Relaxed structures from a DFT study of C at the coincidence interface of Ru(0001) with TiN(001)

They can include metastable forms and reference structures, such as a clean host or a free molecule. Learned potentials proposed many of the starting structures, and made any amorphous part.

A periodic cell (CN44Ru96Ti44), relaxed in r2SCAN with the first 38 atoms held:
185
Lattice="-2.7043 9.368 0 -10.8172 0 0 -0.429 -0.5017 21.4518" pbc="T T T"
Ti -2.168 0.465 18.149
N -4.201 0.799 18.135
Ti -6.295 1.341 18.107
N -8.354 1.766 18.148
Ti -3.885 2.95 18.144
N -5.932 3.42 18.097
Ti -7.97 3.885 18.119
Ti -5.561 5.494 18.135
N -7.658 6.037 18.132
Ti -9.691 6.379 18.146
N -5.207 7.596 18.126
Ti -7.274 8.098 18.121
N -9.36 8.602 18.129
N -10.891 -0.011 18.208
Ti -10.409 2.086 18.245
N -1.807 2.53 18.185
N -10.05 4.297 18.181
Ti -12.274 4.745 18.24
N -3.506 5.061 18.154
N -11.797 6.827 18.204
Ti -3.165 7.312 18.187
Ti -11.395 8.887 18.195
Ru -6.598 -0.209 20.249
Ru -7.976 2.171 20.239
Ru -5.228 7.061 20.241
Ru -3.906 0.036 20.282
Ru -2.406 2.287 20.295
Ru -9.383 4.516 20.277
Ru -3.836 4.66 20.254
Ru -7.951 6.779 20.281
Ru -1.024 -0.087 20.388
Ru -5.298 2.245 20.419
Ru -6.622 4.506 20.42
Ru -10.725 6.883 20.445
Ru -9.309 -0.116 20.604
Ru -13.286 6.917 20.571
Ru -10.657 2.24 20.667
Ru -11.979 4.565 20.661
Ru -6.13 8.244 0.944
Ru -4.773 1.187 0.981
Ru -2.058 1.19 1.009
Ru -6.132 3.513 1.041
Ru -3.415 3.542 1.019
Ru -7.474 5.847 1.011
Ru -4.771 5.905 0.999
Ru -8.814 8.187 0.991
Ru -7.446 1.181 1.06
Ru -8.8 3.543 1.108
Ru -10.151 5.888 1.139
Ru -2.09 5.874 1.145
Ru -3.436 8.219 1.05
Ru -10.185 1.199 1.201
Ru -11.555 3.529 1.198
Ru -11.524 8.229 1.178
Ru -3.396 0.424 3.145
Ru -7.444 7.452 3.145
Ru -8.793 0.432 3.244
Ru -6.091 0.415 3.156
Ru -0.711 0.412 3.212
Ru -2.068 2.742 3.189
Ru -7.448 2.753 3.182
Ru -4.743 2.76 3.165
Ru -11.501 5.119 3.25
Ru -8.798 5.105 3.195
Ru -6.09 5.111 3.153
Ru -3.414 5.096 3.173
Ru -12.872 7.454 3.232
Ru -10.147 7.454 3.213
Ru -4.759 7.453 3.156
Ru -10.147 2.775 3.257
Ru -7.435 1.219 5.346
Ru -4.721 1.218 5.281
Ru -2 1.22 5.344
Ru -6.083 3.546 5.28
Ru -3.353 3.554 5.304
Ru -7.439 5.899 5.273
Ru -4.695 5.919 5.287
Ru -2.009 5.912 5.341
Ru -8.787 8.241 5.299
Ru -6.074 8.256 5.261
Ru -3.355 8.256 5.346
Ru -10.138 1.219 5.379
Ru -11.491 3.555 5.354
Ru -8.785 3.559 5.35
Ru -10.126 5.913 5.371
Ru -11.485 8.254 5.378
Ru -6.03 5.152 7.297
Ru -7.406 7.474 7.335
Ru -6.064 0.437 7.391
Ru -3.343 0.457 7.408
Ru -7.441 2.777 7.442
Ru -4.682 2.801 7.372
Ru -3.323 5.091 7.41
Ru -4.718 7.511 7.405
Ru -10.113 2.813 7.538
Ru -2.005 2.763 7.497
Ru -11.444 5.149 7.493
Ru -8.781 5.113 7.455
Ru -12.804 7.479 7.511
Ru -10.125 7.492 7.518
Ru -0.637 0.437 7.55
Ru -8.766 0.481 7.563
Ru -4.702 1.247 9.385
Ru -6.021 3.623 9.376
Ru -7.35 5.939 9.373
Ru -4.603 5.952 9.431
Ru -12.773 5.911 9.516
Ru -8.661 8.278 9.452
Ru -6.109 8.266 9.469
Ru -7.267 1.272 9.638
Ru -11.437 3.641 9.556
Ru -3.318 8.179 9.607
Ru -2.006 1.108 9.712
Ru -10.119 1.369 9.712
Ru -3.356 3.491 9.718
Ru -11.459 8.361 9.743
Ru -8.68 3.619 9.755
Ru -10.061 5.988 9.767
C -5.943 5.235 10.664
Ti -4.189 0.724 11.799
N -6.401 1.212 11.833
N -3.859 3.021 11.833
Ti -5.942 3.161 11.832
Ti -3.424 5.143 11.837
Ti -5.172 7.695 11.824
N -7.331 8.059 11.836
Ti -10.901 -0.013 11.879
N -2.142 0.465 11.863
Ti -8.504 1.669 11.87
N -10.513 2.052 11.871
Ti -1.792 2.593 11.864
N -8.134 3.77 11.862
Ti -10.215 4.199 11.896
N -12.242 4.67 11.938
Ti -7.856 6.021 11.851
N -9.839 6.321 11.884
Ti -11.895 6.759 11.89
N -3.158 7.268 11.88
Ti -9.486 8.535 11.851
N -11.52 8.849 11.883
N -5.69 5.447 11.98
N -4.245 0.836 13.915
Ti -3.865 2.968 13.934
N -5.971 3.363 13.921
Ti -8.066 3.818 13.928
Ti -5.607 5.49 13.948
N -7.714 5.95 13.937
N -5.233 7.66 13.936
Ti -7.311 8.071 13.943
N -9.416 8.492 13.942
N -10.885 -0.014 13.972
Ti -2.151 0.44 13.971
Ti -6.349 1.248 13.966
N -8.435 1.675 13.962
Ti -10.519 2.091 13.996
N -1.785 2.544 13.97
N -10.155 4.234 13.983
Ti -12.243 4.676 14.009
N -3.511 5.102 13.957
Ti -9.804 6.363 13.992
N -11.88 6.797 13.978
Ti -3.152 7.255 13.983
Ti -11.514 8.898 13.991
Ti -4.222 0.818 16.023
N -6.316 1.28 16.046
Ti -5.942 3.39 16.016
N -8.039 3.838 16.042
N -5.585 5.526 16.045
Ti -7.671 5.991 16.029
Ti -5.211 7.639 16.05
N -7.301 8.089 16.046
Ti -9.389 8.552 16.043
Ti -10.867 0.015 16.083
N -2.137 0.42 16.069
Ti -8.414 1.711 16.065
N -10.501 2.128 16.113
Ti -1.769 2.573 16.094
N -3.86 2.968 16.05
Ti -10.14 4.229 16.102
N -12.214 4.679 16.122
Ti -3.492 5.1 16.072
N -9.763 6.389 16.073
Ti -11.853 6.798 16.089
N -3.119 7.232 16.095
N -11.487 8.943 16.096

A periodic cell (CN44Ru96Ti44), relaxed in r2SCAN with the first 38 atoms held:
185
Lattice="-2.7043 9.368 0 -10.8172 0 0 -0.429 -0.5017 21.4518" pbc="T T T"
Ti -2.168 0.465 18.149
N -4.201 0.799 18.135
Ti -6.295 1.341 18.107
N -8.354 1.766 18.148
Ti -3.885 2.95 18.144
N -5.932 3.42 18.097
Ti -7.97 3.885 18.119
Ti -5.561 5.494 18.135
N -7.658 6.037 18.132
Ti -9.691 6.379 18.146
N -5.207 7.596 18.126
Ti -7.274 8.098 18.121
N -9.36 8.602 18.129
N -10.891 -0.011 18.208
Ti -10.409 2.086 18.245
N -1.807 2.53 18.185
N -10.05 4.297 18.181
Ti -12.274 4.745 18.24
N -3.506 5.061 18.154
N -11.797 6.827 18.204
Ti -3.165 7.312 18.187
Ti -11.395 8.887 18.195
Ru -6.598 -0.209 20.249
Ru -7.976 2.171 20.239
Ru -5.228 7.061 20.241
Ru -3.906 0.036 20.282
Ru -2.406 2.287 20.295
Ru -9.383 4.516 20.277
Ru -3.836 4.66 20.254
Ru -7.951 6.779 20.281
Ru -1.024 -0.087 20.388
Ru -5.298 2.245 20.419
Ru -6.622 4.506 20.42
Ru -10.725 6.883 20.445
Ru -9.309 -0.116 20.604
Ru -13.286 6.917 20.571
Ru -10.657 2.24 20.667
Ru -11.979 4.565 20.661
Ru -6.145 8.229 0.946
Ru -4.788 1.174 0.983
Ru -2.077 1.175 1.017
Ru -6.15 3.498 1.037
Ru -3.434 3.528 1.03
Ru -7.494 5.83 1.008
Ru -4.789 5.889 1.001
Ru -8.826 8.172 0.992
Ru -7.461 1.166 1.061
Ru -8.817 3.53 1.114
Ru -10.17 5.875 1.142
Ru -2.115 5.861 1.143
Ru -3.451 8.204 1.058
Ru -10.209 1.184 1.203
Ru -11.579 3.515 1.197
Ru -11.547 8.215 1.182
Ru -7.471 7.425 3.145
Ru -8.832 0.404 3.25
Ru -6.118 0.387 3.156
Ru -3.429 0.391 3.158
Ru -0.748 0.383 3.225
Ru -7.477 2.732 3.179
Ru -4.774 2.732 3.173
Ru -2.106 2.725 3.197
Ru -8.828 5.081 3.189
Ru -6.117 5.082 3.169
Ru -3.452 5.07 3.181
Ru -12.91 7.423 3.249
Ru -10.181 7.428 3.208
Ru -4.795 7.42 3.157
Ru -10.187 2.752 3.254
Ru -11.544 5.092 3.25
Ru -7.471 1.182 5.302
Ru -4.76 1.165 5.288
Ru -2.074 1.19 5.319
Ru -8.83 3.519 5.338
Ru -6.129 3.508 5.287
Ru -10.184 5.868 5.349
Ru -7.48 5.855 5.276
Ru -4.749 5.88 5.321
Ru -2.079 5.859 5.346
Ru -8.829 8.2 5.285
Ru -6.107 8.21 5.292
Ru -10.194 1.184 5.364
Ru -11.548 3.523 5.358
Ru -3.399 3.537 5.353
Ru -11.539 8.206 5.373
Ru -3.431 8.2 5.359
Ru -6.09 5.087 7.337
Ru -7.462 7.425 7.336
Ru -6.144 0.384 7.368
Ru -7.506 2.713 7.417
Ru -4.736 2.736 7.371
Ru -8.848 5.068 7.428
Ru -3.373 0.388 7.453
Ru -0.762 0.392 7.512
Ru -8.789 0.455 7.508
Ru -2.062 2.698 7.512
Ru -10.158 2.78 7.517
Ru -11.522 5.114 7.497
Ru -3.419 5.084 7.512
Ru -12.88 7.375 7.537
Ru -10.18 7.419 7.468
Ru -4.789 7.406 7.508
C -12.906 9.084 8.826
Ru -6.1 3.532 9.321
Ru -7.445 5.872 9.328
Ru -4.765 1.171 9.385
Ru -8.781 8.218 9.41
Ru -11.504 3.567 9.534
Ru -7.288 1.25 9.649
Ru -1.977 5.781 9.616
Ru -6.215 8.178 9.56
Ru -3.438 3.44 9.742
Ru -8.689 3.599 9.717
Ru -4.914 5.789 9.697
Ru -2.091 1.064 9.798
Ru -10.132 5.935 9.755
Ru -10.136 1.42 9.877
Ru -3.41 7.952 9.865
Ru -11.442 8.291 9.89
Ti -4.154 0.803 11.806
N -6.353 1.275 11.806
Ti -5.876 3.362 11.763
N -8.085 3.813 11.835
N -5.525 5.572 11.827
Ti -7.743 5.996 11.766
N -7.269 8.119 11.817
Ti -10.889 0.007 11.936
N -2.119 0.511 11.891
Ti -8.439 1.734 11.882
N -10.479 2.076 11.902
Ti -1.763 2.631 11.869
N -3.82 3.044 11.851
Ti -10.173 4.22 11.879
N -12.216 4.704 11.918
Ti -3.449 5.151 11.866
N -9.782 6.33 11.866
Ti -11.833 6.755 11.922
N -3.138 7.301 11.896
Ti -5.196 7.643 11.883
Ti -9.406 8.592 11.861
N -11.464 8.865 11.928
N -4.223 0.868 13.916
Ti -6.302 1.312 13.939
Ti -3.845 2.995 13.949
N -5.944 3.419 13.896
Ti -8.026 3.864 13.93
Ti -5.578 5.511 13.921
N -7.659 5.966 13.904
Ti -7.292 8.083 13.942
N -9.373 8.518 13.94
N -10.858 0.008 13.992
Ti -2.139 0.476 13.968
N -8.396 1.708 13.965
Ti -10.489 2.111 13.995
N -1.758 2.572 13.976
N -10.12 4.255 13.973
Ti -12.212 4.695 14.006
N -3.481 5.127 13.962
Ti -9.745 6.374 13.964
N -11.84 6.811 13.99
Ti -3.118 7.276 13.991
N -5.207 7.676 13.955
Ti -11.468 8.912 13.975
Ti -4.212 0.829 16.026
N -6.301 1.294 16.036
Ti -5.931 3.414 16.013
N -8.023 3.851 16.039
N -5.569 5.539 16.038
Ti -7.652 6 16.023
Ti -5.2 7.642 16.049
N -7.288 8.1 16.041
Ti -9.371 8.563 16.041
Ti -10.852 0.024 16.087
N -2.125 0.432 16.068
Ti -8.393 1.726 16.065
N -10.485 2.14 16.111
Ti -1.753 2.591 16.101
N -3.847 2.981 16.051
Ti -10.121 4.244 16.097
N -12.198 4.689 16.12
Ti -3.481 5.112 16.067
N -9.743 6.399 16.065
Ti -11.831 6.8 16.089
N -3.104 7.244 16.093
N -11.469 8.954 16.09

A periodic cell (CN44Ru96Ti44), relaxed in r2SCAN with the first 38 atoms held:
185
Lattice="-2.7043 9.368 0 -10.8172 0 0 -0.429 -0.5017 21.4518" pbc="T T T"
Ti -2.168 0.465 18.149
N -4.201 0.799 18.135
Ti -6.295 1.341 18.107
N -8.354 1.766 18.148
Ti -3.885 2.95 18.144
N -5.932 3.42 18.097
Ti -7.97 3.885 18.119
Ti -5.561 5.494 18.135
N -7.658 6.037 18.132
Ti -9.691 6.379 18.146
N -5.207 7.596 18.126
Ti -7.274 8.098 18.121
N -9.36 8.602 18.129
N -10.891 -0.011 18.208
Ti -10.409 2.086 18.245
N -1.807 2.53 18.185
N -10.05 4.297 18.181
Ti -12.274 4.745 18.24
N -3.506 5.061 18.154
N -11.797 6.827 18.204
Ti -3.165 7.312 18.187
Ti -11.395 8.887 18.195
Ru -6.598 -0.209 20.249
Ru -7.976 2.171 20.239
Ru -5.228 7.061 20.241
Ru -3.906 0.036 20.282
Ru -2.406 2.287 20.295
Ru -9.383 4.516 20.277
Ru -3.836 4.66 20.254
Ru -7.951 6.779 20.281
Ru -1.024 -0.087 20.388
Ru -5.298 2.245 20.419
Ru -6.622 4.506 20.42
Ru -10.725 6.883 20.445
Ru -9.309 -0.116 20.604
Ru -13.286 6.917 20.571
Ru -10.657 2.24 20.667
Ru -11.979 4.565 20.661
Ru -6.157 8.234 0.948
Ru -4.801 1.177 0.983
Ru -2.084 1.181 1.023
Ru -6.163 3.503 1.036
Ru -3.446 3.535 1.028
Ru -7.505 5.835 1.01
Ru -4.801 5.895 1.005
Ru -8.84 8.178 0.993
Ru -3.466 8.209 1.05
Ru -7.471 1.173 1.061
Ru -8.831 3.536 1.116
Ru -10.183 5.882 1.143
Ru -2.123 5.867 1.146
Ru -10.223 1.189 1.202
Ru -11.592 3.519 1.201
Ru -11.56 8.222 1.182
Ru -8.855 0.416 3.244
Ru -6.142 0.398 3.155
Ru -3.452 0.4 3.151
Ru -0.771 0.395 3.229
Ru -7.5 2.741 3.18
Ru -4.8 2.744 3.17
Ru -2.128 2.731 3.208
Ru -11.569 5.107 3.248
Ru -8.852 5.094 3.197
Ru -6.144 5.093 3.173
Ru -3.477 5.09 3.179
Ru -12.935 7.438 3.246
Ru -10.204 7.438 3.208
Ru -7.492 7.434 3.153
Ru -4.818 7.433 3.162
Ru -10.211 2.758 3.261
Ru -7.515 1.192 5.32
Ru -4.793 1.19 5.278
Ru -8.865 3.543 5.328
Ru -6.156 3.519 5.29
Ru -3.454 3.557 5.299
Ru -7.517 5.869 5.285
Ru -4.78 5.902 5.336
Ru -8.865 8.213 5.287
Ru -6.136 8.229 5.297
Ru -3.461 8.217 5.348
Ru -10.225 1.193 5.377
Ru -2.1 1.19 5.353
Ru -11.582 3.545 5.355
Ru -10.22 5.888 5.353
Ru -2.109 5.888 5.36
Ru -11.578 8.226 5.369
Ru -6.127 5.105 7.339
Ru -7.494 7.442 7.332
Ru -6.158 0.413 7.356
Ru -7.556 2.747 7.401
Ru -4.759 2.757 7.391
Ru -8.898 5.082 7.438
Ru -8.862 0.432 7.525
Ru -3.459 0.399 7.46
Ru -10.184 2.834 7.524
Ru -2.156 2.768 7.485
Ru -11.546 5.132 7.511
Ru -3.46 5.074 7.493
Ru -12.932 7.476 7.544
Ru -10.244 7.45 7.481
Ru -4.811 7.454 7.525
Ru -0.752 0.351 7.557
C -11.626 2.042 8.806
Ru -6.154 3.549 9.328
Ru -7.476 5.885 9.32
Ru -4.832 1.193 9.423
Ru -8.826 8.245 9.384
Ru -7.424 1.236 9.525
Ru -2.054 5.905 9.53
Ru -6.311 8.188 9.602
Ru -4.91 5.825 9.699
Ru -10.132 5.969 9.746
Ru -11.542 8.329 9.745
Ru -10.113 1.292 9.839
Ru -3.547 3.473 9.779
Ru -8.69 3.629 9.76
Ru -11.581 3.753 9.839
Ru -3.415 8.047 9.751
Ru -2.14 0.991 9.873
Ti -4.184 0.794 11.85
N -6.319 1.275 11.83
Ti -5.847 3.363 11.776
N -8.046 3.804 11.839
N -12.151 4.618 11.846
N -5.499 5.572 11.823
Ti -7.696 6.011 11.763
N -7.24 8.107 11.815
Ti -9.43 8.57 11.806
Ti -10.829 -0.018 11.905
N -2.113 0.478 11.91
Ti -8.392 1.732 11.9
N -10.446 2.052 11.917
Ti -1.785 2.571 11.94
N -3.805 3.033 11.872
Ti -10.106 4.211 11.905
Ti -3.426 5.157 11.855
N -9.759 6.334 11.857
Ti -11.824 6.749 11.877
N -3.106 7.296 11.868
Ti -5.149 7.642 11.863
N -11.461 8.856 11.876
N -4.211 0.855 13.933
Ti -6.294 1.29 13.947
N -5.927 3.415 13.902
Ti -7.996 3.865 13.934
Ti -5.55 5.522 13.921
N -7.639 5.963 13.904
N -5.186 7.667 13.948
Ti -7.285 8.071 13.937
N -9.364 8.51 13.924
N -10.838 -0.008 13.986
Ti -2.117 0.439 13.977
N -8.377 1.696 13.966
Ti -10.469 2.095 13.993
N -1.742 2.554 13.996
Ti -3.838 2.998 13.957
N -10.098 4.245 13.985
Ti -12.185 4.681 13.981
N -3.456 5.117 13.953
Ti -9.735 6.377 13.955
N -11.822 6.797 13.961
Ti -3.09 7.261 13.985
Ti -11.453 8.893 13.977
Ti -4.209 0.82 16.028
N -6.295 1.289 16.043
Ti -5.921 3.412 16.015
N -8.013 3.849 16.04
N -5.559 5.536 16.038
Ti -7.644 5.999 16.022
Ti -5.187 7.636 16.049
N -7.281 8.094 16.039
Ti -9.369 8.555 16.04
Ti -10.835 0.012 16.089
N -2.116 0.424 16.07
Ti -8.385 1.719 16.06
N -10.475 2.133 16.111
Ti -1.744 2.584 16.095
N -3.84 2.978 16.055
Ti -10.111 4.242 16.097
N -12.187 4.683 16.106
Ti -3.469 5.113 16.063
N -9.736 6.396 16.061
Ti -11.822 6.795 16.075
N -3.094 7.238 16.091
N -11.461 8.948 16.09

A periodic cell (CN44Ru96Ti44), relaxed in r2SCAN with the first 38 atoms held:
185
Lattice="-2.7043 9.368 0 -10.8172 0 0 -0.429 -0.5017 21.4518" pbc="T T T"
Ti -2.168 0.465 18.149
N -4.201 0.799 18.135
Ti -6.295 1.341 18.107
N -8.354 1.766 18.148
Ti -3.885 2.95 18.144
N -5.932 3.42 18.097
Ti -7.97 3.885 18.119
Ti -5.561 5.494 18.135
N -7.658 6.037 18.132
Ti -9.691 6.379 18.146
N -5.207 7.596 18.126
Ti -7.274 8.098 18.121
N -9.36 8.602 18.129
N -10.891 -0.011 18.208
Ti -10.409 2.086 18.245
N -1.807 2.53 18.185
N -10.05 4.297 18.181
Ti -12.274 4.745 18.24
N -3.506 5.061 18.154
N -11.797 6.827 18.204
Ti -3.165 7.312 18.187
Ti -11.395 8.887 18.195
Ru -6.598 -0.209 20.249
Ru -7.976 2.171 20.239
Ru -5.228 7.061 20.241
Ru -3.906 0.036 20.282
Ru -2.406 2.287 20.295
Ru -9.383 4.516 20.277
Ru -3.836 4.66 20.254
Ru -7.951 6.779 20.281
Ru -1.024 -0.087 20.388
Ru -5.298 2.245 20.419
Ru -6.622 4.506 20.42
Ru -10.725 6.883 20.445
Ru -9.309 -0.116 20.604
Ru -13.286 6.917 20.571
Ru -10.657 2.24 20.667
Ru -11.979 4.565 20.661
Ru -6.143 8.235 0.946
Ru -4.785 1.181 0.982
Ru -2.073 1.184 1.016
Ru -6.149 3.505 1.034
Ru -3.43 3.536 1.026
Ru -7.491 5.839 1.008
Ru -4.785 5.898 0.999
Ru -8.827 8.179 0.992
Ru -7.463 1.175 1.066
Ru -8.817 3.537 1.115
Ru -10.171 5.883 1.143
Ru -2.108 5.869 1.147
Ru -3.452 8.211 1.052
Ru -10.205 1.192 1.204
Ru -11.576 3.521 1.198
Ru -11.544 8.222 1.181
Ru -6.114 0.401 3.15
Ru -3.423 0.407 3.15
Ru -7.469 7.438 3.145
Ru -8.831 0.418 3.249
Ru -0.745 0.399 3.22
Ru -7.474 2.744 3.181
Ru -4.768 2.747 3.164
Ru -2.101 2.733 3.202
Ru -8.828 5.097 3.19
Ru -6.117 5.101 3.161
Ru -3.448 5.086 3.181
Ru -12.909 7.439 3.249
Ru -10.18 7.44 3.212
Ru -4.789 7.436 3.157
Ru -10.185 2.762 3.265
Ru -11.543 5.108 3.256
Ru -6.107 3.542 5.247
Ru -7.468 1.189 5.316
Ru -4.753 1.193 5.272
Ru -11.55 3.548 5.346
Ru -3.394 3.549 5.349
Ru -8.831 3.551 5.337
Ru -7.478 5.878 5.272
Ru -4.746 5.902 5.324
Ru -8.826 8.219 5.279
Ru -6.104 8.23 5.29
Ru -10.199 1.197 5.38
Ru -2.051 1.205 5.355
Ru -10.189 5.901 5.359
Ru -2.073 5.892 5.369
Ru -11.54 8.221 5.354
Ru -3.421 8.232 5.361
Ru -6.095 5.105 7.327
Ru -7.462 7.438 7.334
Ru -6.1 0.403 7.364
Ru -3.388 0.414 7.429
Ru -7.451 2.764 7.372
Ru -4.75 2.773 7.361
Ru -8.85 5.121 7.42
Ru -8.821 0.41 7.511
Ru -2.05 2.739 7.53
Ru -10.212 2.831 7.522
Ru -11.516 5.128 7.511
Ru -3.422 5.101 7.495
Ru -4.767 7.447 7.498
Ru -10.208 7.476 7.504
Ru -0.73 0.394 7.572
Ru -12.874 7.484 7.553
C -8.749 1.997 8.803
Ru -6.078 3.587 9.343
Ru -7.435 5.881 9.331
Ru -4.731 1.222 9.369
Ru -8.766 8.256 9.419
Ru -11.553 3.665 9.618
Ru -2.015 5.917 9.555
Ru -6.234 8.198 9.559
Ru -2.111 1.058 9.747
Ru -3.447 3.479 9.732
Ru -4.867 5.846 9.694
Ru -3.385 8.168 9.669
Ru -7.198 1.211 9.813
Ru -10.134 5.954 9.754
Ru -11.519 8.294 9.797
Ru -10.301 1.361 9.883
Ru -8.687 3.664 9.868
Ti -4.173 0.761 11.797
N -6.38 1.253 11.827
N -3.828 3.029 11.845
Ti -5.877 3.338 11.757
N -5.519 5.563 11.811
Ti -7.73 6.018 11.776
Ti -5.154 7.634 11.849
N -7.271 8.099 11.796
Ti -9.474 8.545 11.837
N -2.129 0.483 11.873
Ti -8.497 1.712 11.943
N -10.508 2.046 11.913
Ti -1.777 2.586 11.871
N -8.093 3.815 11.875
Ti -10.186 4.227 11.918
N -12.202 4.659 11.913
Ti -3.434 5.151 11.859
N -9.789 6.334 11.874
Ti -11.853 6.745 11.905
N -3.12 7.28 11.896
N -11.503 8.849 11.91
Ti -10.852 -0.053 11.951
N -4.231 0.853 13.909
Ti -6.31 1.29 13.922
Ti -3.85 2.978 13.939
N -5.946 3.413 13.897
Ti -8.024 3.867 13.927
Ti -5.573 5.513 13.908
N -7.657 5.963 13.905
N -5.206 7.665 13.941
Ti -7.296 8.08 13.932
N -9.383 8.508 13.938
N -10.864 -0.009 14.003
Ti -2.146 0.45 13.965
N -8.408 1.696 13.979
Ti -10.512 2.1 14.008
N -1.767 2.553 13.977
N -10.128 4.247 13.993
Ti -12.218 4.679 14.008
N -3.482 5.111 13.959
Ti -9.752 6.366 13.975
N -11.845 6.797 13.986
Ti -3.121 7.257 14.006
Ti -11.474 8.888 13.994
Ti -4.219 0.821 16.021
N -6.304 1.288 16.031
N -3.851 2.974 16.049
Ti -5.929 3.411 16.015
N -8.024 3.848 16.038
N -5.57 5.534 16.035
Ti -7.648 6 16.021
Ti -5.2 7.638 16.046
N -7.29 8.096 16.037
Ti -9.377 8.553 16.043
Ti -10.852 0.015 16.089
N -2.129 0.425 16.068
Ti -8.396 1.718 16.061
N -10.489 2.134 16.116
Ti -1.76 2.581 16.098
Ti -10.124 4.242 16.105
N -12.201 4.683 16.12
Ti -3.486 5.108 16.067
N -9.745 6.395 16.068
Ti -11.835 6.796 16.09
N -3.105 7.236 16.102
N -11.471 8.947 16.098
